Relaxed structures from a DFT study of Nb(cyclo[CCHCHCHCH]) adsorbed on Si-terminated NbSi2(10-12)

They can include metastable forms and reference structures, such as a clean host or a free molecule. Learned potentials proposed many of the starting structures, and made any amorphous part.

A slab (C5H4Nb28Si60), relaxed in rev-vdW-DF2 with the first 45 atoms held:
97
Lattice="14.3393 0 0 -4.658 10.7008 0 0 0 25" pbc="T T F"
Si 10.837 1.617 6
Si 6.56 2.243 6.037
Si -0.275 5.184 6
Si 9.787 5.81 6.037
Si 2.952 8.751 6
Si -1.325 9.377 6.037
Si 13.782 0.504 6.487
Si 2.67 4.071 6.487
Si 5.897 7.638 6.487
Nb 8.364 0.541 6.881
Si 4.105 1.081 6.863
Nb 11.592 4.108 6.881
Si 7.332 4.648 6.863
Nb 0.479 7.674 6.881
Si 10.559 8.215 6.863
Nb 0.284 2.986 7.313
Nb 3.511 6.553 7.313
Nb 6.738 10.12 7.313
Nb 1.702 0.082 7.744
Nb 4.929 3.648 7.744
Nb 8.156 7.215 7.744
Si 9.119 3.031 7.763
Si -1.993 6.598 7.763
Si 1.234 10.165 7.763
Si 12.238 1.901 8.138
Si 1.126 5.468 8.138
Si 4.353 9.035 8.138
Si 6.803 2.023 8.588
Si 2.526 2.649 8.626
Si 10.03 5.59 8.588
Si 5.753 6.216 8.626
Si -1.082 9.157 8.588
Si 8.981 9.783 8.626
Si 9.748 0.911 9.076
Si -1.364 4.478 9.076
Si 1.863 8.045 9.076
Nb 4.331 0.947 9.47
Si 0.071 1.487 9.451
Nb 7.558 4.514 9.47
Si 3.298 5.054 9.451
Nb 10.785 8.081 9.47
Si 6.525 8.621 9.451
Nb 10.589 3.393 9.901
Nb -0.523 6.96 9.901
Nb 2.704 10.526 9.901
Nb 12.001 0.491 10.319
Si 5.091 3.424 10.318
Nb 0.894 4.087 10.338
Si 8.316 6.985 10.319
Nb 4.122 7.608 10.291
Si -2.806 10.556 10.322
Si 8.221 2.303 10.729
Si 11.453 5.864 10.716
Si 0.311 9.438 10.72
Si 12.833 3.07 11.177
Si 5.958 5.991 11.236
Si 1.727 6.631 11.179
Si 4.959 10.197 11.178
Si 2.714 2.438 11.262
Si 9.178 9.562 11.263
Si 5.72 1.321 11.709
Si 8.926 4.89 11.722
Si -2.164 8.454 11.707
Nb 3.55 4.957 12.038
Nb 6.774 8.512 12.032
Si 2.504 8.986 11.982
Nb 0.301 1.383 12.051
Si 10.438 1.904 12.214
Si -0.662 5.466 12.247
Nb 3.349 0.216 12.417
Nb 6.578 3.77 12.407
Nb 9.819 7.335 12.404
Si 12.226 0.283 12.948
Nb 7.952 0.832 12.87
Nb 11.184 4.455 12.872
Si 4.318 7.429 12.928
Nb 0.128 8.031 12.872
Si 1.162 3.84 12.959
Si 4.196 2.647 13.204
Si 7.388 6.223 13.197
Si -3.667 9.781 13.199
Si 12.863 2.67 13.585
Si 8.899 3.278 13.611
Si -2.193 6.867 13.607
Si 5.072 9.76 13.602
Si 1.852 6.176 13.718
Si 0.895 10.45 13.695
Nb 2.75 8.909 14.562
C 2.254 6.779 15.462
H 4.489 6.582 15.671
C 3.575 7.11 15.937
H 0.271 7.726 15.987
C 1.354 7.717 16.099
C 3.488 8.24 16.79
C 2.115 8.619 16.891
H 4.321 8.726 17.293
H 1.722 9.442 17.484

A slab (C5H4Nb28Si60), relaxed in rev-vdW-DF2 with the first 45 atoms held:
97
Lattice="14.3393 0 0 -4.658 10.7008 0 0 0 25" pbc="T T F"
Si 10.837 1.617 6
Si 6.56 2.243 6.037
Si -0.275 5.184 6
Si 9.787 5.81 6.037
Si 2.952 8.751 6
Si -1.325 9.377 6.037
Si 13.782 0.504 6.487
Si 2.67 4.071 6.487
Si 5.897 7.638 6.487
Nb 8.364 0.541 6.881
Si 4.105 1.081 6.863
Nb 11.592 4.108 6.881
Si 7.332 4.648 6.863
Nb 0.479 7.674 6.881
Si 10.559 8.215 6.863
Nb 0.284 2.986 7.313
Nb 3.511 6.553 7.313
Nb 6.738 10.12 7.313
Nb 1.702 0.082 7.744
Nb 4.929 3.648 7.744
Nb 8.156 7.215 7.744
Si 9.119 3.031 7.763
Si -1.993 6.598 7.763
Si 1.234 10.165 7.763
Si 12.238 1.901 8.138
Si 1.126 5.468 8.138
Si 4.353 9.035 8.138
Si 6.803 2.023 8.588
Si 2.526 2.649 8.626
Si 10.03 5.59 8.588
Si 5.753 6.216 8.626
Si -1.082 9.157 8.588
Si 8.981 9.783 8.626
Si 9.748 0.911 9.076
Si -1.364 4.478 9.076
Si 1.863 8.045 9.076
Nb 4.331 0.947 9.47
Si 0.071 1.487 9.451
Nb 7.558 4.514 9.47
Si 3.298 5.054 9.451
Nb 10.785 8.081 9.47
Si 6.525 8.621 9.451
Nb 10.589 3.393 9.901
Nb -0.523 6.96 9.901
Nb 2.704 10.526 9.901
Nb 12.007 0.474 10.291
Si 5.08 3.422 10.322
Nb 0.889 4.058 10.319
Si 8.318 6.991 10.318
Nb 4.122 7.654 10.338
Si -2.796 10.553 10.319
Si 8.196 2.304 10.72
Si 11.448 5.87 10.729
Si 0.341 9.431 10.716
Si 12.844 3.063 11.178
Si 1.721 6.637 11.177
Si 9.185 9.558 11.236
Si 4.955 10.198 11.18
Si 2.724 2.428 11.263
Si 5.941 6.005 11.262
Si 5.721 1.32 11.707
Si 8.947 4.888 11.71
Si -2.187 8.457 11.722
Nb 0.32 1.379 12.032
Si 10.389 1.853 11.982
Nb 6.777 8.524 12.038
Nb 3.528 4.95 12.051
Si -0.674 5.471 12.214
Si 2.565 9.033 12.246
Nb 3.365 0.201 12.405
Nb 6.577 3.783 12.418
Nb 9.805 7.337 12.407
Si 12.204 0.296 12.927
Nb 8.013 0.897 12.873
Si 1.114 3.851 12.948
Nb 11.179 4.399 12.87
Nb 0.071 8.021 12.871
Si 4.39 7.408 12.96
Si 4.218 2.647 13.199
Si 7.422 6.214 13.204
Si -3.724 9.79 13.197
Si 12.958 2.628 13.602
Si 1.753 6.238 13.585
Si -2.213 6.844 13.611
Si 1.035 10.433 13.607
Si 8.781 3.315 13.696
Si 5.082 9.744 13.72
Nb 10.637 1.774 14.562
C 5.492 10.345 15.464
H 7.729 10.149 15.662
C 6.815 10.677 15.932
H 8.168 0.588 16.001
C 9.252 0.58 16.107
C 11.39 1.106 16.786
C 10.016 1.483 16.895
H 12.226 1.592 17.285
H 9.626 2.305 17.49

A slab (C5H4Nb28Si60), relaxed in rev-vdW-DF2 with the first 45 atoms held:
97
Lattice="14.3393 0 0 -4.658 10.7008 0 0 0 25" pbc="T T F"
Si 10.837 1.617 6
Si 6.56 2.243 6.037
Si -0.275 5.184 6
Si 9.787 5.81 6.037
Si 2.952 8.751 6
Si -1.325 9.377 6.037
Si 13.782 0.504 6.487
Si 2.67 4.071 6.487
Si 5.897 7.638 6.487
Nb 8.364 0.541 6.881
Si 4.105 1.081 6.863
Nb 11.592 4.108 6.881
Si 7.332 4.648 6.863
Nb 0.479 7.674 6.881
Si 10.559 8.215 6.863
Nb 0.284 2.986 7.313
Nb 3.511 6.553 7.313
Nb 6.738 10.12 7.313
Nb 1.702 0.082 7.744
Nb 4.929 3.648 7.744
Nb 8.156 7.215 7.744
Si 9.119 3.031 7.763
Si -1.993 6.598 7.763
Si 1.234 10.165 7.763
Si 12.238 1.901 8.138
Si 1.126 5.468 8.138
Si 4.353 9.035 8.138
Si 6.803 2.023 8.588
Si 2.526 2.649 8.626
Si 10.03 5.59 8.588
Si 5.753 6.216 8.626
Si -1.082 9.157 8.588
Si 8.981 9.783 8.626
Si 9.748 0.911 9.076
Si -1.364 4.478 9.076
Si 1.863 8.045 9.076
Nb 4.331 0.947 9.47
Si 0.071 1.487 9.451
Nb 7.558 4.514 9.47
Si 3.298 5.054 9.451
Nb 10.785 8.081 9.47
Si 6.525 8.621 9.451
Nb 10.589 3.393 9.901
Nb -0.523 6.96 9.901
Nb 2.704 10.526 9.901
Nb 12.007 0.52 10.337
Si 5.089 3.419 10.319
Nb 0.895 4.04 10.291
Si 8.307 6.989 10.321
Nb 4.116 7.624 10.319
Si -2.795 10.558 10.318
Si 8.226 2.297 10.716
Si 11.423 5.871 10.719
Si 0.336 9.437 10.729
Si 2.73 2.424 11.236
Si 12.839 3.063 11.18
Si 1.732 6.629 11.177
Si 4.947 10.204 11.177
Si 5.951 5.995 11.264
Si 9.167 9.572 11.263
Si 5.698 1.323 11.722
Si 8.948 4.887 11.707
Si -2.165 8.455 11.709
Nb 0.322 1.39 12.039
Nb 3.547 4.945 12.032
Si -0.723 5.42 11.982
Nb 6.755 8.517 12.05
Si 10.45 1.9 12.246
Si 2.552 9.039 12.214
Nb 3.35 0.203 12.407
Nb 6.592 3.768 12.405
Nb 9.804 7.349 12.418
Nb 7.956 0.888 12.872
Si 1.091 3.864 12.927
Nb 11.241 4.463 12.871
Si 4.339 7.421 12.948
Nb 0.067 7.967 12.87
Si 12.272 0.279 12.96
Si 4.161 2.656 13.197
Si 7.446 6.214 13.2
Si -3.689 9.78 13.205
Si 8.92 3.3 13.608
Si 1.848 6.197 13.601
Si 4.987 9.812 13.585
Si 1.014 10.412 13.611
Si 12.97 2.623 13.726
Si -2.331 6.88 13.694
Nb -0.472 5.344 14.562
C -0.962 3.22 15.474
H 1.275 3.022 15.671
C 0.362 3.552 15.941
H 11.399 4.17 16.006
C 12.482 4.161 16.112
C 0.282 4.688 16.787
C -1.091 5.067 16.895
H 1.12 5.176 17.28
H -1.479 5.893 17.486

A slab (C5H4Nb28Si60), relaxed in rev-vdW-DF2 with the first 45 atoms held:
97
Lattice="14.3393 0 0 -4.658 10.7008 0 0 0 25" pbc="T T F"
Si 10.837 1.617 6
Si 6.56 2.243 6.037
Si -0.275 5.184 6
Si 9.787 5.81 6.037
Si 2.952 8.751 6
Si -1.325 9.377 6.037
Si 13.782 0.504 6.487
Si 2.67 4.071 6.487
Si 5.897 7.638 6.487
Nb 8.364 0.541 6.881
Si 4.105 1.081 6.863
Nb 11.592 4.108 6.881
Si 7.332 4.648 6.863
Nb 0.479 7.674 6.881
Si 10.559 8.215 6.863
Nb 0.284 2.986 7.313
Nb 3.511 6.553 7.313
Nb 6.738 10.12 7.313
Nb 1.702 0.082 7.744
Nb 4.929 3.648 7.744
Nb 8.156 7.215 7.744
Si 9.119 3.031 7.763
Si -1.993 6.598 7.763
Si 1.234 10.165 7.763
Si 12.238 1.901 8.138
Si 1.126 5.468 8.138
Si 4.353 9.035 8.138
Si 6.803 2.023 8.588
Si 2.526 2.649 8.626
Si 10.03 5.59 8.588
Si 5.753 6.216 8.626
Si -1.082 9.157 8.588
Si 8.981 9.783 8.626
Si 9.748 0.911 9.076
Si -1.364 4.478 9.076
Si 1.863 8.045 9.076
Nb 4.331 0.947 9.47
Si 0.071 1.487 9.451
Nb 7.558 4.514 9.47
Si 3.298 5.054 9.451
Nb 10.785 8.081 9.47
Si 6.525 8.621 9.451
Nb 10.589 3.393 9.901
Nb -0.523 6.96 9.901
Nb 2.704 10.526 9.901
Nb 12.009 0.507 10.323
Si 5.089 3.419 10.316
Nb 0.897 4.041 10.298
Si 8.307 6.99 10.321
Nb 4.116 7.627 10.325
Si -2.79 10.55 10.319
Si 8.222 2.298 10.717
Si 11.432 5.86 10.71
Si 0.331 9.441 10.732
Si 2.731 2.418 11.24
Si 12.827 3.043 11.177
Si 1.736 6.62 11.169
Si 4.953 10.197 11.167
Si 5.955 5.998 11.258
Si 9.172 9.566 11.267
Si 5.693 1.315 11.728
Si 8.935 4.888 11.71
Si -2.157 8.447 11.716
Nb 0.317 1.376 12.038
Nb 3.545 4.942 12.035
Si -0.721 5.431 11.974
Nb 6.762 8.515 12.052
Si 2.558 9.041 12.213
Si 10.466 1.916 12.254
Nb 3.343 0.198 12.415
Nb 6.582 3.767 12.404
Nb 9.816 7.336 12.415
Nb 7.951 0.886 12.869
Si 1.158 4.019 12.904
Nb 11.217 4.477 12.9
Nb 0.099 7.947 12.853
Si 12.265 0.334 12.954
Si 4.375 7.453 12.951
Si 4.161 2.644 13.206
Si 7.432 6.209 13.21
Si -3.673 9.765 13.201
Si 13.099 2.828 13.605
Si 8.903 3.3 13.607
Si 5.059 9.896 13.584
Si 1.022 10.39 13.611
Si -2.302 6.855 13.705
Si 2.095 6.444 13.763
Nb -0.421 5.318 14.552
C 1.63 5.934 15.528
H 2.018 3.719 15.625
C 1.412 4.57 15.933
H 0.495 7.792 16.12
C 0.61 6.712 16.194
C 0.262 4.509 16.762
C -0.237 5.837 16.93
H -0.156 3.61 17.211
H -1.095 6.125 17.532

A slab (C5H4Nb28Si60), relaxed in rev-vdW-DF2 with the first 45 atoms held:
97
Lattice="14.3393 0 0 -4.658 10.7008 0 0 0 25" pbc="T T F"
Si 10.837 1.617 6
Si 6.56 2.243 6.037
Si -0.275 5.184 6
Si 9.787 5.81 6.037
Si 2.952 8.751 6
Si -1.325 9.377 6.037
Si 13.782 0.504 6.487
Si 2.67 4.071 6.487
Si 5.897 7.638 6.487
Nb 8.364 0.541 6.881
Si 4.105 1.081 6.863
Nb 11.592 4.108 6.881
Si 7.332 4.648 6.863
Nb 0.479 7.674 6.881
Si 10.559 8.215 6.863
Nb 0.284 2.986 7.313
Nb 3.511 6.553 7.313
Nb 6.738 10.12 7.313
Nb 1.702 0.082 7.744
Nb 4.929 3.648 7.744
Nb 8.156 7.215 7.744
Si 9.119 3.031 7.763
Si -1.993 6.598 7.763
Si 1.234 10.165 7.763
Si 12.238 1.901 8.138
Si 1.126 5.468 8.138
Si 4.353 9.035 8.138
Si 6.803 2.023 8.588
Si 2.526 2.649 8.626
Si 10.03 5.59 8.588
Si 5.753 6.216 8.626
Si -1.082 9.157 8.588
Si 8.981 9.783 8.626
Si 9.748 0.911 9.076
Si -1.364 4.478 9.076
Si 1.863 8.045 9.076
Nb 4.331 0.947 9.47
Si 0.071 1.487 9.451
Nb 7.558 4.514 9.47
Si 3.298 5.054 9.451
Nb 10.785 8.081 9.47
Si 6.525 8.621 9.451
Nb 10.589 3.393 9.901
Nb -0.523 6.96 9.901
Nb 2.704 10.526 9.901
Nb 12.002 0.481 10.331
Si 5.086 3.441 10.316
Nb 0.889 4.063 10.317
Si 8.306 6.987 10.31
Nb 4.113 7.618 10.299
Si -2.786 10.581 10.338
Si 8.232 2.302 10.698
Si 11.455 5.853 10.708
Si 0.341 9.416 10.732
Si 9.23 9.563 11.105
Si 2.697 2.43 11.227
Si 12.856 3.038 11.192
Si 1.706 6.648 11.188
Si 4.956 10.166 11.165
Si 5.958 6.018 11.273
Si -2.142 8.467 11.578
Si 5.743 1.335 11.671
Si 8.937 4.901 11.701
Nb 3.535 4.986 12.032
Nb 0.303 1.33 12.067
Nb 6.812 8.513 12.07
Si 10.421 1.911 12.165
Si -0.645 5.465 12.179
Si 2.566 9.004 12.221
Nb 3.401 0.22 12.418
Nb 6.604 3.778 12.392
Nb 9.817 7.33 12.393
Nb 11.194 4.397 12.828
Nb 7.997 0.897 12.855
Si 4.414 7.414 12.944
Nb 0.042 8.021 12.931
Si 12.205 0.259 13.001
Si 1.165 3.734 12.969
Si 4.244 2.753 13.08
Si 7.449 6.184 13.23
Si 9.509 9.67 13.472
Si 12.735 2.546 13.609
Si 8.933 3.29 13.597
Si 1.632 6.077 13.567
Si 5.031 9.824 13.587
Si 1.144 10.531 13.612
Si -2.328 6.607 13.703
Nb -2.412 9.076 14.117
C -0.33 10.2 14.778
H 3.042 1.354 15
C 3.192 0.295 15.207
H 0.293 8.133 15.481
C -0.473 8.918 15.459
C -2.221 10.245 16.176
C -1.6 8.982 16.345
H -3.077 10.624 16.728
H -1.902 8.202 17.041
